Relaxed crystal structures

TbMoO4F (P21/c), relaxed in HSE06:
{"group": "P2_1/c", "cell": {"a": 5.223, "b": 12.337, "c": 6.685, "beta": 112.83}, "sites": [["Tb", "4e", 0.139, 0.0519, 0.2999], ["Mo", "4e", 0.4223, 0.1429, 0.8707], ["O", "4e", 0.1937, 0.0665, 0.9603], ["O", "4e", 0.2669, 0.6521, 0.4112], ["O", "4e", 0.3081, 0.2256, 0.2961], ["O", "4e", 0.4932, 0.0694, 0.6657], ["F", "4e", 0.0477, 0.5976, 0.9641]]}

Nd2Mo4O15 (P-1), relaxed in HSE06:
{"group": "P-1", "cell": {"a": 7.438, "b": 7.566, "c": 11.766, "alpha": 88.92, "beta": 84.58, "gamma": 84.01}, "sites": [["Nd", "2i", 0.1801, 0.0851, 0.2235], ["Nd", "2i", 0.2481, 0.5824, 0.7761], ["Mo", "2i", 0.0594, 0.7439, 0.4715], ["Mo", "2i", 0.2325, 0.5657, 0.1279], ["Mo", "2i", 0.2717, 0.0692, 0.8704], ["Mo", "2i", 0.4042, 0.3315, 0.4697], ["O", "2i", 0.0799, 0.4061, 0.1799], ["O", "2i", 0.0783, 0.7357, 0.6192], ["O", "2i", 0.1144, 0.9406, 0.4039], ["O", "2i", 0.1454, 0.9039, 0.8162], ["O", "2i", 0.1704, 0.7777, 0.1833], ["O", "2i", 0.167, 0.2987, 0.5575], ["O", "2i", 0.2137, 0.0925, 0.016], ["O", "2i", 0.2035, 0.5715, 0.411], ["O", "2i", 0.2279, 0.584, 0.981], ["O", "2i", 0.2285, 0.2776, 0.806], ["O", "2i", 0.3559, 0.2294, 0.3469], ["O", "2i", 0.4199, 0.5273, 0.5961], ["O", "2i", 0.4493, 0.4856, 0.1606], ["O", "2i", 0.4708, 0.8263, 0.4638], ["O", "2i", 0.4999, 0.0051, 0.1569]]}

TbMoO4Cl (C2/m), relaxed in HSE06:
{"group": "C2/m", "cell": {"a": 10.243, "b": 7.274, "c": 6.86, "beta": 107}, "sites": [["Tb", "4i", 0.2235, 0, 0.1144], ["Mo", "4i", 0.362, 0, 0.7317], ["O", "4i", 0.2942, 0, 0.4696], ["O", "4i", 0.461, 0, 0.2049], ["O", "8j", 0.198, 0.3123, 0.1528], ["Cl", "4i", 0.0111, 0, 0.7664]]}

ErMoO4Br (P-1), relaxed in HSE06:
{"group": "P-1", "cell": {"a": 6.94, "b": 7.2, "c": 10.778, "alpha": 102.8, "beta": 107.87, "gamma": 95.4}, "sites": [["Er", "2i", 0.1229, 0.336, 0.2333], ["Er", "2i", 0.1708, 0.0927, 0.7298], ["Mo", "2i", 0.2236, 0.8186, 0.1348], ["Mo", "2i", 0.2725, 0.5792, 0.6277], ["O", "2i", 0.0924, 0.01, 0.1887], ["O", "2i", 0.153, 0.628, 0.1968], ["O", "2i", 0.1569, 0.7705, 0.7025], ["O", "2i", 0.15, 0.7424, 0.9603], ["O", "2i", 0.174, 0.5005, 0.4515], ["O", "2i", 0.2257, 0.3873, 0.6944], ["O", "2i", 0.4642, 0.3513, 0.327], ["O", "2i", 0.5117, 0.1071, 0.7972], ["Br", "2i", 0.2339, -0.0139, 0.4778], ["Br", "2i", 0.3103, 0.2775, 0.0128]]}

NdMoO4Br (P-1), relaxed in HSE06:
{"group": "P-1", "cell": {"a": 6.99, "b": 7.445, "c": 11.474, "alpha": 108.51, "beta": 107.33, "gamma": 90.42}, "sites": [["Nd", "2i", 0.1032, 0.3647, 0.231], ["Nd", "2i", 0.1426, 0.1161, 0.73], ["Mo", "2i", 0.2339, 0.8186, 0.1353], ["Mo", "2i", 0.2717, 0.5694, 0.6323], ["O", "2i", 0.1195, 0.0286, 0.1901], ["O", "2i", 0.1224, 0.6629, 0.1931], ["O", "2i", 0.1705, 0.783, 0.6981], ["O", "2i", 0.1724, 0.7345, 0.9678], ["O", "2i", 0.1855, 0.4862, 0.464], ["O", "2i", 0.1738, 0.4184, 0.6988], ["O", "2i", 0.4678, 0.4028, 0.3172], ["O", "2i", 0.4931, 0.8561, 0.2056], ["Br", "2i", 0.2439, -0.0001, 0.4845], ["Br", "2i", 0.3, 0.2638, 0.0167]]}

CsMoO2F3 (Imma), relaxed in HSE06:
{"group": "Imma", "cell": {"a": 5.619, "b": 6.599, "c": 14.499}, "sites": [["Cs", "4e", 0, 0.25, 0.6269], ["Mo", "4e", 0, 0.25, 0.1374], ["O", "8i", 0.2325, 0.25, 0.0644], ["F", "4c", 0.25, 0.25, 0.25], ["F", "8h", 0, 0.0312, 0.8323]]}
